Relaxed structures: MgSc2Ge2

Films of MgSc2Ge2 were cut with (100) or (101) faces. Each has the bulk's composition, and bare surfaces. Indices refer to the conventional cell of the ordered crystal (P4/mbm). The in-plane lattice was held at the bulk's, and all atoms relaxed.

MgSc2Ge2 (P4/mbm), relaxed in r2SCAN+D3(BJ)-ATM:
{"group": "P4/mbm", "cell": {"a": 6.939, "c": 3.954}, "sites": [["Ge", "4h", 0.1255, 0.3745, 0.5], ["Mg", "2b", 0, 0, 0.5], ["Sc", "4g", 0.1766, 0.6766, 0]]}

The (100) surface of MgSc2Ge2 (P4/mbm), 13.9 Å film, relaxed in r2SCAN:
20
Lattice="6.9694 0 0 0 3.9713 0 0 0 25.8337" pbc="T T F"
Sc 5.98 0 6.626
Ge 0.827 1.986 6.757
Mg 3.444 1.986 7.623
Ge 6.042 1.986 8.58
Sc 1.223 0 8.899
Sc 4.689 0 9.961
Ge 2.607 1.986 10.271
Mg 6.95 1.986 11.171
Ge 4.33 1.986 12.06
Sc 2.239 0 12.406
Sc 5.723 0 13.428
Ge 0.846 1.986 13.773
Mg 3.465 1.986 14.662
Ge 6.092 1.986 15.563
Sc 1.204 0 15.873
Sc 4.708 0 16.935
Ge 2.557 1.986 17.254
Mg 6.929 1.986 18.211
Ge 4.312 1.986 19.077
Sc 2.495 0 19.208

The (100) surface of MgSc2Ge2 (P4/mbm), 13.9 Å film, relaxed in PBEsol:
20
Lattice="6.9325 0 0 0 3.9234 0 0 0 25.8337" pbc="T T F"
Sc 5.918 0 6.651
Ge 0.822 1.962 6.773
Mg 3.431 1.962 7.643
Ge 6.014 1.962 8.604
Sc 1.211 0 8.916
Sc 4.664 0 9.986
Ge 2.594 1.962 10.28
Mg 6.919 1.962 11.181
Ge 4.318 1.962 12.068
Sc 2.238 0 12.4
Sc 5.704 0 13.434
Ge 0.852 1.962 13.766
Mg 3.453 1.962 14.653
Ge 6.061 1.962 15.554
Sc 1.198 0 15.848
Sc 4.678 0 16.918
Ge 2.548 1.962 17.23
Mg 6.897 1.962 18.191
Ge 4.288 1.962 19.061
Sc 2.452 0 19.183

The (100) surface of MgSc2Ge2 (P4/mbm), 13.9 Å film, relaxed in r2SCAN+D3(BJ)-ATM:
20
Lattice="6.94 0 0 0 3.9535 0 0 0 25.8337" pbc="T T F"
Sc 5.944 0 6.639
Ge 0.826 1.977 6.771
Mg 3.43 1.977 7.641
Ge 6.019 1.977 8.595
Sc 1.217 0 8.914
Sc 4.67 0 9.974
Ge 2.595 1.977 10.28
Mg 6.922 1.977 11.178
Ge 4.315 1.977 12.064
Sc 2.231 0 12.407
Sc 5.701 0 13.427
Ge 0.845 1.977 13.769
Mg 3.452 1.977 14.655
Ge 6.065 1.977 15.553
Sc 1.2 0 15.859
Sc 4.687 0 16.92
Ge 2.549 1.977 17.239
Mg 6.9 1.977 18.193
Ge 4.296 1.977 19.063
Sc 2.474 0 19.195

The (101) surface of MgSc2Ge2 (P4/mbm), 12.0 Å film, relaxed in r2SCAN:
35
Lattice="6.9694 0 0 0 8.0214 0 0 0 24.4429" pbc="T T F"
Ge 0.822 1.124 6.678
Sc 4.794 5.064 6.68
Mg 3.419 1.937 7.122
Ge 6.058 2.771 7.272
Sc 2.161 7.169 7.78
Ge 2.57 4.368 8.111
Sc 5.764 0.036 8.248
Mg 0.013 5.002 8.818
Ge 4.349 5.848 9.211
Sc 1.21 2.139 9.4
Sc 4.693 3.041 9.846
Ge 0.849 7.339 10.124
Mg 3.487 0.101 10.549
Ge 6.086 0.897 10.938
Sc 2.259 5.174 11.091
Sc 5.739 6.077 11.608
Ge 2.61 2.408 11.769
Mg 0 3.156 12.221
Ge 4.359 3.905 12.674
Sc 1.23 0.236 12.835
Sc 4.711 1.139 13.352
Ge 0.883 5.416 13.504
Mg 3.483 6.212 13.894
Ge 6.12 6.995 14.319
Sc 2.277 3.272 14.597
Sc 5.76 4.173 15.043
Ge 2.62 0.465 15.232
Mg 6.956 1.311 15.625
Sc 1.205 6.277 16.195
Ge 4.4 1.945 16.332
Sc 4.809 7.165 16.663
Ge 0.912 3.542 17.171
Mg 3.55 4.376 17.321
Sc 2.175 1.249 17.763
Ge 6.148 5.189 17.765

The (101) surface of MgSc2Ge2 (P4/mbm), 12.0 Å film, relaxed in PBEsol:
35
Lattice="6.9325 0 0 0 7.9657 0 0 0 24.4429" pbc="T T F"
Ge 0.818 1.062 6.732
Sc 4.76 4.997 6.733
Mg 3.414 1.873 7.174
Ge 6.038 2.732 7.33
Sc 2.166 7.073 7.831
Ge 2.549 4.294 8.153
Sc 5.743 0.007 8.304
Mg 0.009 4.938 8.871
Ge 4.328 5.787 9.244
Sc 1.202 2.096 9.438
Sc 4.66 3 9.875
Ge 0.846 7.268 10.144
Mg 3.468 0.08 10.577
Ge 6.049 0.882 10.961
Sc 2.254 5.12 11.094
Sc 5.713 6.033 11.62
Ge 2.593 2.381 11.777
Mg 0 3.135 12.221
Ge 4.34 3.888 12.666
Sc 1.219 0.236 12.823
Sc 4.678 1.149 13.348
Ge 0.883 5.387 13.482
Mg 3.464 6.189 13.866
Ge 6.087 6.966 14.299
Sc 2.273 3.269 14.567
Sc 5.73 4.173 15.005
Ge 2.604 0.482 15.199
Mg 6.923 1.332 15.572
Sc 1.19 6.262 16.139
Ge 4.384 1.976 16.29
Sc 4.766 7.162 16.612
Ge 0.894 3.537 17.113
Mg 3.518 4.396 17.269
Sc 2.173 1.272 17.71
Ge 6.115 5.207 17.711

The (101) surface of MgSc2Ge2 (P4/mbm), 12.0 Å film, relaxed in r2SCAN+D3(BJ)-ATM:
35
Lattice="6.94 0 0 0 7.9871 0 0 0 24.4429" pbc="T T F"
Ge 0.819 1.116 6.686
Sc 4.776 5.053 6.693
Mg 3.409 1.927 7.136
Ge 6.037 2.765 7.289
Sc 2.156 7.136 7.792
Ge 2.558 4.347 8.125
Sc 5.739 0.036 8.262
Mg 0.013 4.979 8.839
Ge 4.331 5.822 9.225
Sc 1.206 2.129 9.41
Sc 4.672 3.026 9.855
Ge 0.847 7.308 10.131
Mg 3.472 0.099 10.558
Ge 6.06 0.893 10.945
Sc 2.25 5.151 11.094
Sc 5.715 6.051 11.612
Ge 2.598 2.396 11.771
Mg 0 3.143 12.221
Ge 4.342 3.89 12.672
Sc 1.225 0.235 12.831
Sc 4.69 1.135 13.348
Ge 0.88 5.393 13.498
Mg 3.468 6.187 13.885
Ge 6.093 6.965 14.312
Sc 2.268 3.26 14.588
Sc 5.734 4.157 15.033
Ge 2.609 0.463 15.218
Mg 6.927 1.307 15.604
Sc 1.201 6.25 16.181
Ge 4.382 1.939 16.317
Sc 4.784 7.137 16.651
Ge 0.903 3.521 17.154
Mg 3.531 4.359 17.307
Sc 2.164 1.232 17.75
Ge 6.121 5.17 17.757
